Relaxed structures from a DFT study of interstitial C near the interface of SiO2 on the polar faces of 4H-SiC

They can include metastable forms and reference structures, such as a clean host or a free molecule. Learned potentials proposed many of the starting structures, and made any amorphous part.

A periodic cell (C92H8O63Si120, charge +1, net moment 1 μB), relaxed in HSE06:
283
Lattice="11.0972 0 0 -0.4268 11.089 0 -0.8096 0.6209 25.9901" pbc="T T T"
C 4.03 4.613 0.528
C 3.162 7.648 0.601
C 7.976 1.111 0.749
C 4.944 1.648 0.707
C 0.931 5.372 0.728
C 6.145 6.892 0.665
C 8.295 9.128 0.706
C 10.87 0.225 0.804
C 1.886 2.432 0.788
C 7.023 3.931 0.792
C 0.181 8.359 0.801
C 5.314 9.854 0.783
C 2.325 10.605 0.776
C 9.993 3.143 0.855
C 9.132 6.13 0.998
Si 2.735 5.876 1.17
Si 3.625 2.906 1.289
Si 5.715 5.145 1.304
Si 4.864 8.125 1.323
Si 1.9 8.86 1.349
Si 7.029 10.396 1.298
Si 1.479 0.72 1.426
Si 6.597 2.218 1.391
Si 0.599 3.639 1.407
Si 8.712 4.383 1.435
Si -0.25 6.652 1.436
Si 7.832 7.393 1.352
Si 10.01 9.593 1.394
Si 4.039 11.069 1.402
Si 9.632 1.444 1.54
C 2.738 5.875 3.117
C 3.617 2.925 3.194
C 5.715 5.151 3.195
C 7.849 7.383 3.235
C 4.868 8.106 3.205
C 1.902 8.84 3.231
C 7.029 10.361 3.201
C 1.473 0.71 3.289
C 6.593 2.191 3.262
C 0.615 3.659 3.274
C 8.716 4.399 3.299
C -0.238 6.624 3.291
C 9.999 9.576 3.263
C 4.032 11.063 3.266
C 9.596 1.438 3.36
Si 2.336 4.161 3.84
Si 4.435 6.377 3.826
Si 6.571 8.621 3.848
Si 6.164 0.469 3.885
Si 3.186 1.209 3.891
Si 0.209 1.94 3.942
Si 8.29 2.674 3.925
Si 5.304 3.423 3.865
Si 10.433 4.891 3.906
Si 7.422 5.644 3.867
Si 1.488 7.109 3.855
Si 9.568 7.855 3.892
Si 3.599 9.336 3.878
Si 0.619 10.065 3.896
Si 8.722 10.797 3.917
C 2.337 4.155 5.74
C 7.429 5.633 5.749
C 4.442 6.373 5.724
C 1.484 7.101 5.744
C 6.576 8.6 5.738
C 6.163 0.447 5.765
C 3.18 1.2 5.778
C 0.195 1.929 5.806
C 8.288 2.663 5.79
C 5.306 3.412 5.754
C 10.434 4.882 5.775
C 9.572 7.842 5.768
C 3.599 9.329 5.764
C 0.615 10.058 5.78
C 8.716 10.786 5.786
Si 1.475 0.697 6.417
Si 9.572 1.425 6.4
Si 6.577 2.167 6.394
Si 3.606 2.921 6.401
Si 0.632 3.66 6.392
Si 8.717 4.394 6.383
Si 5.718 5.143 6.369
Si 2.753 5.872 6.389
Si -0.226 6.61 6.375
Si 7.852 7.362 6.369
Si 4.874 8.094 6.38
Si 1.899 8.823 6.397
Si 10.002 9.561 6.408
Si 7.006 10.308 6.409
Si 4.03 11.051 6.405
C 5.716 5.134 8.245
C -0.222 6.605 8.245
C 7.852 7.356 8.237
C 1.47 0.691 8.297
C 9.568 1.412 8.263
C 6.57 2.147 8.267
C 3.605 2.907 8.29
C 0.636 3.651 8.262
C 8.72 4.381 8.252
C 2.75 5.863 8.279
C 4.877 8.084 8.266
C 1.898 8.817 8.28
C 10.003 9.557 8.284
C 7.005 10.301 8.291
C 4.026 11.04 8.292
Si 6.981 3.878 8.842
Si 9.153 6.136 8.828
Si 7.865 0.938 8.924
Si 4.873 1.671 8.949
Si 1.9 2.422 8.931
Si 10.03 3.126 8.855
Si 4.024 4.629 8.924
Si 1.043 5.368 8.915
Si 6.155 6.851 8.893
Si 3.18 7.585 8.921
Si 0.189 8.321 8.905
Si 8.288 9.066 8.907
Si 5.3 9.802 8.928
Si 2.322 10.541 8.92
Si -0.674 11.286 8.915
C 10.041 3.103 10.71
C 6.971 3.858 10.687
C 9.153 6.13 10.671
C 7.867 0.932 10.827
C 1.897 2.421 10.829
C 4.028 4.621 10.824
C 1.042 5.353 10.817
C 6.156 6.84 10.784
C 3.183 7.577 10.819
C 0.183 8.306 10.79
C 8.286 9.054 10.794
C 5.299 9.793 10.825
C 2.316 10.534 10.801
C -0.68 11.285 10.8
C 4.869 1.66 10.869
Si 8.721 4.364 11.094
Si 1.461 0.685 11.407
Si 5.761 5.102 11.392
Si -0.268 6.57 11.397
Si 7.873 7.307 11.387
Si 1.887 8.807 11.418
Si 10.002 9.551 11.396
Si 7.012 10.286 11.439
Si 9.575 1.434 11.46
Si 6.594 2.172 11.455
Si 3.59 2.911 11.501
Si 0.591 3.631 11.457
Si 2.753 5.852 11.456
Si 4.891 8.067 11.465
Si 4.009 11.005 11.479
C 8.726 4.337 12.816
C 1.463 0.679 13.26
C 5.806 5.08 13.269
C -0.296 6.53 13.292
C 7.891 7.267 13.276
C 1.868 8.795 13.288
C 10.004 9.557 13.262
C 7.012 10.273 13.321
C 9.568 1.449 13.434
C 6.608 2.172 13.386
C 0.549 3.625 13.403
C 2.771 5.858 13.358
C 4.908 8.051 13.4
C 4.004 10.976 13.395
C 3.57 2.922 13.456
Si 10.181 4.792 13.843
Si 7.627 5.436 13.791
Si 9.586 7.811 13.839
Si 8.344 2.88 13.876
Si 4.542 6.294 13.921
Si 1.408 7.071 13.892
Si 0.607 10.043 13.872
Si 8.717 10.767 13.937
Si 6.157 0.414 13.951
Si 3.149 1.146 13.954
Si 0.21 1.872 13.988
Si 5.336 3.411 13.957
Si 2.231 4.192 14.035
Si 6.652 8.52 13.952
Si 3.545 9.207 14.031
C 8.709 4.407 15.132
H 1.245 7.145 15.338
O 9.531 7.927 15.469
O 0.659 10.204 15.514
O 2.938 1.025 15.582
O 0.41 1.649 15.648
O 5.497 3.617 15.587
O 4.771 6.15 15.551
O 6.975 8.537 15.581
O 3.324 8.902 15.647
O 8.718 10.485 15.567
O 5.624 11.447 15.563
O 1.965 4.46 15.65
Si 8.469 8.97 16.123
Si 1.514 0.534 16.198
H 8.693 4.445 16.217
Si 5.157 4.897 16.513
Si 6.2 0.644 17.125
H 10.374 1.693 17.082
Si 2.368 5.096 17.09
O 2.399 6.709 17.087
Si 3.054 8.196 17.096
O 7.431 1.66 17.311
O 3.851 4.543 17.394
O 4.869 1.361 17.706
O 6.23 5.248 17.663
O 8.71 8.862 17.694
O 4.495 8.113 17.813
O 1.198 11.464 17.796
O 9.998 1.457 17.939
O 6.039 10.311 17.86
O 2.055 9.059 18.03
O 1.486 4.528 18.325
Si 8.577 2.037 18.374
O 8.632 3.659 18.493
O 8.882 6.361 18.683
Si 5.543 8.991 18.653
Si 8.353 7.878 18.918
Si 1.441 10.277 18.887
Si 4.514 2.128 19.083
O 2.938 2.46 19.147
O 6.748 8.002 19.079
Si 5.811 4.968 19.242
O 5.41 3.413 19.373
Si 8.617 4.955 19.457
Si 1.854 3.555 19.58
O 0.018 9.967 19.578
H 4.77 5.861 19.741
O 8.164 1.314 19.771
O 4.831 9.499 20.003
O 0.475 2.872 20.094
O 7.157 5.13 20.133
O 2.454 10.598 20.134
O 9.068 8.436 20.247
O 4.917 1.1 20.255
O 9.706 4.69 20.613
Si 3.997 10.712 20.638
Si -0.994 9.558 20.755
O 2.478 4.367 20.867
Si -0.56 3.438 21.21
Si 8.654 0.996 21.266
O 9.214 10.791 21.322
O 1.36 6.541 21.645
O 9.538 2.281 21.731
O -0.111 8.861 21.942
Si 1.68 5.007 22.117
O 7.317 0.78 22.2
O 4.402 10.655 22.212
O 0.369 4.072 22.386
Si 0.438 7.491 22.567
O -0.815 6.494 22.897
Si 5.603 11.338 23.051
O 2.38 5.116 23.574
O 1.285 7.796 23.92
O 5.346 1.308 24.057
O 6.696 7.424 24.082
O 6.172 10.195 24.084
O 8.664 4.705 24.244
O 3.975 8.323 24.248
O 4.316 3.61 24.288
O 4.793 5.96 24.266
Si 9.668 5.978 24.266
O 2.245 10.11 24.312
O 8.696 10.85 24.327
O 0.021 11.49 24.349
O 2.734 1.582 24.383
O 9.867 2.376 24.41
C 7.75 8.08 24.368
O 8.838 7.475 24.509
Si 3.571 4.98 24.646
Si 2.436 8.578 24.735
Si 4.192 2.123 24.826
Si 5.156 7.4 24.82
Si 10.136 0.87 24.946
Si 7.537 9.899 24.866
Si 1.511 11.384 24.927
Si 8.763 3.306 25.136
O -0.218 5.895 25.312
O 7.497 2.208 25.363
H 1.016 3.052 25.682
H 6.24 4.523 25.688
H -0.635 8.948 25.696
H 4.474 10.49 25.68

A periodic cell (C92H8O63Si120), relaxed in HSE06:
283
Lattice="11.0972 0 0 -0.4268 11.089 0 -0.8096 0.6209 25.9901" pbc="T T T"
C 4.063 4.641 0.538
C 9.286 6.021 0.611
C 4.949 1.651 0.667
C 6.179 6.867 0.714
C 3.192 7.64 0.655
C 8.3 9.045 0.698
C 10.859 0.14 0.781
C 7.974 1.056 0.767
C 1.901 2.394 0.789
C 7.056 3.907 0.798
C 0.997 5.311 0.8
C 0.201 8.304 0.828
C 5.32 9.828 0.798
C 2.324 10.578 0.776
C 10.038 3.048 0.864
Si 2.768 5.866 1.203
Si 7.93 7.287 1.249
Si 3.638 2.907 1.263
Si 5.749 5.136 1.307
Si 7.051 10.332 1.289
Si 1.468 0.677 1.403
Si 6.611 2.19 1.376
Si 0.629 3.585 1.436
Si 8.776 4.347 1.383
Si -0.213 6.59 1.445
Si 4.901 8.096 1.353
Si 1.913 8.835 1.365
Si 10 9.521 1.384
Si 4.046 11.056 1.373
Si 9.645 1.369 1.538
C 2.762 5.851 3.146
C 3.631 2.904 3.184
C 5.738 5.118 3.204
C 7.91 7.309 3.174
C 4.893 8.077 3.228
C 1.918 8.814 3.247
C 7.049 10.316 3.2
C 1.478 0.676 3.279
C 6.604 2.159 3.255
C 0.634 3.612 3.302
C 8.751 4.37 3.259
C -0.223 6.582 3.294
C 10.011 9.533 3.265
C 4.046 11.043 3.251
C 9.612 1.391 3.364
Si 2.355 4.132 3.843
Si 7.454 5.604 3.844
Si 4.46 6.347 3.834
Si 6.618 8.563 3.813
Si 6.182 0.432 3.87
Si 3.195 1.184 3.87
Si 0.221 1.899 3.945
Si 8.31 2.644 3.896
Si 5.32 3.394 3.856
Si 10.454 4.853 3.903
Si 1.503 7.079 3.856
Si 9.588 7.811 3.884
Si 3.621 9.313 3.874
Si 0.628 10.033 3.891
Si 8.736 10.754 3.913
C 2.353 4.129 5.748
C 7.45 5.602 5.739
C 4.46 6.347 5.733
C 1.497 7.076 5.75
C 6.604 8.562 5.721
C 6.178 0.418 5.759
C 3.191 1.175 5.769
C 0.209 1.899 5.812
C 8.304 2.639 5.775
C 5.32 3.384 5.752
C 10.449 4.854 5.777
C 9.588 7.812 5.768
C 3.616 9.307 5.765
C 0.628 10.033 5.782
C 8.73 10.756 5.789
Si 1.489 0.67 6.413
Si 9.583 1.399 6.391
Si 6.592 2.14 6.38
Si 3.62 2.895 6.395
Si 0.647 3.633 6.388
Si 8.732 4.367 6.374
Si 5.737 5.116 6.361
Si 2.769 5.848 6.387
Si -0.212 6.584 6.372
Si 7.872 7.33 6.361
Si 4.896 8.069 6.367
Si 1.914 8.8 6.392
Si 10.016 9.533 6.403
Si 7.022 10.275 6.394
Si 4.044 11.028 6.395
C 5.729 5.114 8.242
C -0.21 6.585 8.246
C 7.864 7.335 8.235
C 1.482 0.671 8.298
C 9.578 1.393 8.26
C 6.583 2.127 8.26
C 3.616 2.887 8.29
C 0.647 3.631 8.262
C 8.732 4.36 8.25
C 2.761 5.845 8.282
C 4.891 8.067 8.263
C 1.91 8.799 8.281
C 10.014 9.536 8.285
C 7.015 10.279 8.285
C 4.037 11.022 8.29
Si 10.041 3.107 8.85
Si 6.992 3.859 8.834
Si 9.164 6.118 8.824
Si 7.875 0.918 8.915
Si 4.884 1.653 8.942
Si 1.911 2.403 8.928
Si 4.035 4.61 8.917
Si 1.053 5.349 8.911
Si 6.166 6.833 8.887
Si 3.192 7.568 8.916
Si 0.2 8.303 8.902
Si 8.297 9.047 8.903
Si 5.31 9.785 8.922
Si 2.334 10.524 8.919
Si -0.663 11.268 8.91
C 10.049 3.093 10.708
C 6.979 3.846 10.682
C 9.159 6.121 10.67
C 7.875 0.921 10.823
C 1.903 2.408 10.83
C 4.034 4.608 10.821
C 1.047 5.341 10.817
C 6.162 6.83 10.782
C 3.191 7.567 10.82
C 0.192 8.294 10.79
C 8.291 9.045 10.796
C 5.306 9.784 10.825
C 2.324 10.523 10.805
C -0.672 11.273 10.799
C 4.876 1.649 10.868
Si 8.728 4.353 11.088
Si 1.467 0.674 11.409
Si 6.602 2.162 11.447
Si 5.768 5.091 11.383
Si 2.759 5.841 11.448
Si -0.262 6.56 11.395
Si 7.878 7.298 11.385
Si 1.894 8.798 11.419
Si 10.01 9.541 11.393
Si 7.015 10.279 11.44
Si 9.583 1.425 11.453
Si 3.594 2.899 11.498
Si 0.599 3.62 11.457
Si 4.898 8.06 11.462
Si 4.017 10.996 11.481
C 8.731 4.335 12.81
C 1.466 0.673 13.266
C 5.809 5.077 13.261
C 2.772 5.853 13.349
C -0.293 6.527 13.294
C 7.893 7.264 13.279
C 1.871 8.791 13.293
C 10.008 9.554 13.26
C 7.01 10.277 13.328
C 9.574 1.449 13.427
C 6.613 2.172 13.376
C 0.554 3.621 13.41
C 4.912 8.052 13.402
C 4.008 10.975 13.402
C 3.569 2.915 13.455
Si 10.184 4.788 13.841
Si 7.629 5.431 13.786
Si 9.588 7.809 13.84
Si 8.346 2.878 13.869
Si 5.334 3.406 13.941
Si 4.54 6.294 13.904
Si 1.413 7.066 13.89
Si 0.609 10.04 13.882
Si 8.72 10.771 13.924
Si 6.156 0.426 13.965
Si 3.148 1.141 13.965
Si 0.214 1.867 13.994
Si 2.235 4.193 14.04
Si 6.657 8.522 13.958
Si 3.547 9.209 14.036
C 8.708 4.403 15.126
H 1.258 7.133 15.338
O 4.755 6.152 15.531
O 9.534 7.939 15.469
O 0.658 10.202 15.526
O 6.024 0.441 15.58
O 2.933 1.018 15.596
O 5.474 3.607 15.571
O 6.988 8.557 15.588
O 8.728 10.509 15.554
O 0.411 1.644 15.656
O 1.98 4.48 15.659
O 3.319 8.931 15.655
Si 8.485 8.999 16.12
Si 1.51 0.529 16.224
H 8.69 4.441 16.21
Si 5.15 4.899 16.481
Si 6.167 0.749 17.145
H 10.361 1.672 17.078
Si 2.381 5.128 17.098
O 2.432 6.742 17.089
Si 3.058 8.24 17.115
O 7.388 1.79 17.313
O 3.864 4.564 17.399
O 6.266 5.268 17.576
O 8.757 8.942 17.686
O 4.823 1.441 17.753
O 4.505 8.194 17.818
O 1.183 11.47 17.829
O 9.951 1.427 17.916
O 6.041 10.407 17.857
O 2.041 9.077 18.057
O 1.488 4.597 18.337
Si 8.579 2.122 18.351
O 8.792 3.739 18.433
Si 5.574 9.067 18.642
O 8.99 6.461 18.651
Si 8.398 7.956 18.91
Si 1.449 10.294 18.946
O 6.783 8.057 19.01
Si 4.525 2.224 19.149
Si 5.886 5.012 19.162
O 2.993 2.689 19.366
O 5.505 3.463 19.354
Si 8.744 5.037 19.4
Si 1.836 3.76 19.697
H 4.854 5.908 19.677
O 0.077 9.972 19.73
O 8.116 1.466 19.755
O 7.255 5.189 19.986
O 4.892 9.565 20.008
O 2.513 10.644 20.134
O 0.506 2.977 20.191
O 4.939 1.169 20.289
O 9.054 8.523 20.255
O 9.766 4.797 20.625
Si 4.049 10.765 20.663
Si 10.05 9.642 20.848
O 2.247 4.778 20.925
Si 8.609 1.127 21.247
Si -0.559 3.531 21.293
O 9.166 10.932 21.257
O 9.487 2.403 21.725
O 0.648 6.601 22.029
O 7.295 0.905 22.181
O -0.379 9.01 22.182
O 4.458 10.691 22.227
Si 1.464 5.226 22.291
O 0.325 4.081 22.547
C 6.705 5.093 22.499
O 7.028 6.167 22.455
Si -0.036 7.678 23.019
Si 5.581 11.522 23.061
O 2.424 5.482 23.575
O 9.674 7.136 23.738
O 5.225 1.577 23.862
O 1.105 7.963 24.139
O 4.107 3.727 24.247
O 4.977 6.046 24.341
O 3.942 8.274 24.297
O 2.342 10.15 24.347
O 8.68 10.488 24.343
O 6.124 10.61 24.269
O 2.63 1.616 24.396
O 9.741 2.156 24.358
O 8.661 4.664 24.381
O 6.729 8.222 24.371
O -0.02 11.346 24.352
Si 3.616 5.183 24.642
Si 4.085 2.23 24.773
Si 5.298 7.552 24.85
Si 2.433 8.606 24.801
Si 7.322 9.713 24.841
Si 10.038 0.643 24.904
Si 9.338 6.079 24.944
Si 1.482 11.365 24.925
Si 8.771 3.204 25.139
O 7.455 2.165 25.389
O -0.199 5.737 25.408
H 0.998 3.034 25.686
H 6.257 4.51 25.693
H -0.631 8.889 25.724
H 4.48 10.457 25.696

A periodic cell (C92H8O63Si120), relaxed in HSE06:
283
Lattice="11.0972 0 0 -0.4268 11.089 0 -0.8096 0.6209 25.9901" pbc="T T T"
C 4.028 4.596 0.526
C 9.083 6.252 0.641
C 3.176 7.643 0.61
C 7.985 1.12 0.734
C 4.956 1.641 0.704
C 0.897 5.382 0.691
C 6.129 6.879 0.745
C 8.287 9.152 0.724
C 10.886 0.237 0.817
C 1.889 2.434 0.784
C 9.987 3.17 0.818
C 7.012 3.946 0.771
C 0.198 8.391 0.805
C 5.324 9.846 0.796
C 2.344 10.605 0.779
Si 2.719 5.872 1.139
Si 3.629 2.899 1.28
Si 8.712 4.466 1.325
Si 5.701 5.144 1.321
Si 4.866 8.116 1.337
Si 1.914 8.861 1.342
Si 7.041 10.405 1.283
Si 1.49 0.722 1.421
Si 6.61 2.23 1.371
Si 0.593 3.651 1.378
Si -0.295 6.68 1.359
Si 7.821 7.425 1.362
Si 10.006 9.607 1.399
Si 4.054 11.064 1.403
Si 9.637 1.469 1.517
C 2.728 5.879 3.102
C 6.595 2.205 3.249
C 3.616 2.927 3.191
C 8.717 4.448 3.219
C 5.706 5.15 3.209
C -0.267 6.638 3.234
C 7.85 7.397 3.236
C 4.863 8.116 3.221
C 1.904 8.849 3.231
C 7.028 10.375 3.2
C 1.479 0.719 3.288
C 9.597 1.459 3.344
C 0.61 3.669 3.256
C 9.998 9.593 3.27
C 4.036 11.071 3.271
Si 2.332 4.167 3.82
Si 7.419 5.661 3.846
Si 4.425 6.385 3.818
Si 1.468 7.114 3.817
Si 6.571 8.634 3.841
Si 6.17 0.481 3.876
Si 3.188 1.215 3.885
Si 0.209 1.953 3.923
Si 8.295 2.711 3.878
Si 5.302 3.428 3.859
Si 10.425 4.91 3.863
Si 9.562 7.869 3.878
Si 3.599 9.343 3.878
Si 0.62 10.074 3.888
Si 8.718 10.816 3.904
C 2.333 4.163 5.729
C 10.428 4.895 5.748
C 7.426 5.643 5.737
C 4.435 6.382 5.721
C 1.473 7.108 5.722
C 6.574 8.612 5.737
C 6.162 0.46 5.762
C 3.179 1.208 5.776
C 0.194 1.94 5.794
C 8.288 2.686 5.76
C 5.302 3.419 5.751
C 9.57 7.853 5.76
C 3.595 9.34 5.766
C 0.614 10.069 5.777
C 8.713 10.801 5.78
Si 1.472 0.707 6.405
Si 9.568 1.442 6.379
Si 6.579 2.18 6.377
Si 3.602 2.93 6.39
Si 0.627 3.673 6.371
Si 8.715 4.409 6.363
Si 5.715 5.152 6.355
Si 2.745 5.882 6.371
Si -0.232 6.62 6.357
Si 7.85 7.372 6.355
Si 4.871 8.103 6.37
Si 1.894 8.83 6.383
Si 9.999 9.574 6.394
Si 7.005 10.32 6.398
Si 4.029 11.061 6.397
C 9.563 1.424 8.25
C 0.631 3.662 8.248
C 8.718 4.391 8.24
C 5.713 5.144 8.236
C -0.225 6.614 8.234
C 7.849 7.365 8.23
C 1.466 0.701 8.29
C 6.571 2.158 8.257
C 3.601 2.917 8.284
C 2.744 5.873 8.269
C 4.874 8.093 8.262
C 1.894 8.824 8.272
C 9.999 9.567 8.276
C 7.002 10.311 8.286
C 4.024 11.05 8.288
Si 10.027 3.136 8.841
Si 6.979 3.889 8.829
Si 9.15 6.145 8.816
Si 7.863 0.948 8.913
Si 4.871 1.681 8.937
Si 1.895 2.432 8.918
Si 4.02 4.639 8.911
Si 1.039 5.377 8.902
Si 6.152 6.86 8.883
Si 3.176 7.593 8.91
Si 0.184 8.33 8.893
Si 8.284 9.075 8.898
Si 5.297 9.811 8.921
Si 2.318 10.55 8.91
Si -0.679 11.297 8.903
C 10.038 3.111 10.701
C 6.968 3.867 10.678
C 9.149 6.139 10.662
C 7.864 0.941 10.821
C 1.892 2.429 10.821
C 4.024 4.629 10.815
C 1.038 5.361 10.809
C 6.152 6.848 10.777
C 3.179 7.585 10.813
C 0.179 8.314 10.782
C 8.282 9.063 10.789
C 5.296 9.801 10.822
C 2.312 10.542 10.795
C -0.684 11.294 10.792
C 4.865 1.669 10.863
Si 8.718 4.372 11.084
Si 1.456 0.693 11.399
Si 6.591 2.18 11.446
Si 0.587 3.638 11.448
Si 5.757 5.11 11.382
Si 2.749 5.86 11.446
Si -0.271 6.578 11.387
Si 7.869 7.315 11.377
Si 1.883 8.815 11.41
Si 9.998 9.56 11.388
Si 7.008 10.295 11.434
Si 9.572 1.442 11.452
Si 3.585 2.919 11.492
Si 4.887 8.075 11.457
Si 4.006 11.013 11.473
C 8.722 4.344 12.807
C 1.459 0.686 13.254
C 5.802 5.087 13.261
C -0.299 6.537 13.284
C 7.888 7.274 13.268
C 1.864 8.801 13.283
C 10.001 9.565 13.256
C 7.006 10.282 13.321
C 9.565 1.456 13.431
C 6.604 2.18 13.377
C 0.544 3.631 13.397
C 2.766 5.864 13.35
C 4.905 8.056 13.396
C 4 10.983 13.392
C 3.564 2.929 13.45
Si 10.177 4.799 13.835
Si 7.623 5.443 13.783
Si 9.582 7.818 13.83
Si 8.339 2.887 13.868
Si 5.331 3.417 13.949
Si 4.537 6.299 13.916
Si 1.405 7.077 13.885
Si 6.65 8.526 13.947
Si 0.603 10.051 13.868
Si 8.713 10.772 13.935
Si 6.151 0.426 13.954
Si 3.144 1.153 13.95
Si 0.207 1.877 13.987
Si 2.224 4.2 14.031
Si 3.541 9.211 14.029
C 8.704 4.414 15.124
H 1.246 7.146 15.333
O 4.763 6.146 15.545
O 9.529 7.93 15.459
O 0.659 10.21 15.51
O 6.031 0.398 15.567
O 2.934 1.032 15.579
O 0.409 1.652 15.647
O 5.492 3.616 15.579
O 1.949 4.471 15.645
O 6.976 8.538 15.576
O 3.324 8.899 15.644
O 8.716 10.485 15.565
Si 8.468 8.97 16.123
Si 1.514 0.537 16.204
H 8.687 4.45 16.21
Si 5.145 4.892 16.509
Si 6.181 0.653 17.138
H 10.343 1.702 17.087
Si 2.356 5.094 17.093
O 2.402 6.709 17.089
Si 3.063 8.195 17.099
O 7.401 1.679 17.336
O 3.836 4.529 17.381
O 6.213 5.242 17.66
O 8.72 8.851 17.69
O 4.843 1.33 17.755
O 4.509 8.111 17.806
O 6.052 10.305 17.828
O 1.209 11.459 17.799
O 9.97 1.446 17.938
O 2.07 9.062 18.032
O 1.472 4.526 18.325
Si 8.557 2.031 18.401
O 8.624 3.653 18.522
Si 5.557 8.996 18.644
O 8.873 6.354 18.692
Si 8.369 7.88 18.93
Si 1.455 10.275 18.904
Si 4.486 2.12 19.126
O 6.763 8.014 19.079
O 2.913 2.475 19.186
Si 5.79 4.963 19.241
O 5.392 3.408 19.37
Si 8.598 4.957 19.48
Si 1.816 3.569 19.606
O 0.032 9.966 19.585
H 4.74 5.855 19.723
O 8.149 1.289 19.786
O 4.845 9.523 19.979
O 0.43 2.89 20.107
O 7.129 5.136 20.131
O 2.471 10.586 20.149
O 9.105 8.431 20.245
O 4.888 1.115 20.318
O 9.67 4.698 20.649
Si 4.013 10.703 20.675
Si -0.967 9.553 20.782
O 2.413 4.397 20.887
Si -0.606 3.437 21.243
Si 8.642 0.966 21.289
O 9.234 10.791 21.317
O 9.498 2.272 21.744
O 1.22 6.507 21.733
O -0.064 8.895 21.964
O 7.314 0.721 22.213
Si 1.615 4.993 22.169
O 4.447 10.578 22.234
O 0.313 4.051 22.427
Si 0.371 7.516 22.672
O 10.113 6.695 23.034
Si 5.671 11.187 23.111
O 2.367 5.034 23.595
O 1.355 7.79 23.943
O 6.328 9.981 24.024
O 5.386 1.145 24.139
O 8.68 4.573 24.126
O 4.354 3.553 24.276
O 4.751 5.944 24.253
Si 9.479 5.993 24.329
O 4.112 8.29 24.338
O 2.337 10.085 24.331
O 8.648 10.958 24.343
O 2.766 1.543 24.37
O 9.964 2.365 24.435
O 0.05 11.411 24.368
O 6.882 7.044 24.492
Si 3.587 4.928 24.641
O 8.606 8.436 24.648
Si 2.546 8.545 24.742
Si 4.235 2.061 24.822
Si 5.308 7.3 24.897
Si 7.7 9.782 24.878
Si 1.552 11.341 24.926
Si 10.176 0.854 24.959
C 8.174 7.157 25.046
Si 8.799 3.271 25.094
O 7.516 2.201 25.347
O -0.282 5.866 25.288
H 1.023 3.047 25.678
H 6.195 4.538 25.666
H -0.628 9.003 25.702
H 4.482 10.466 25.694
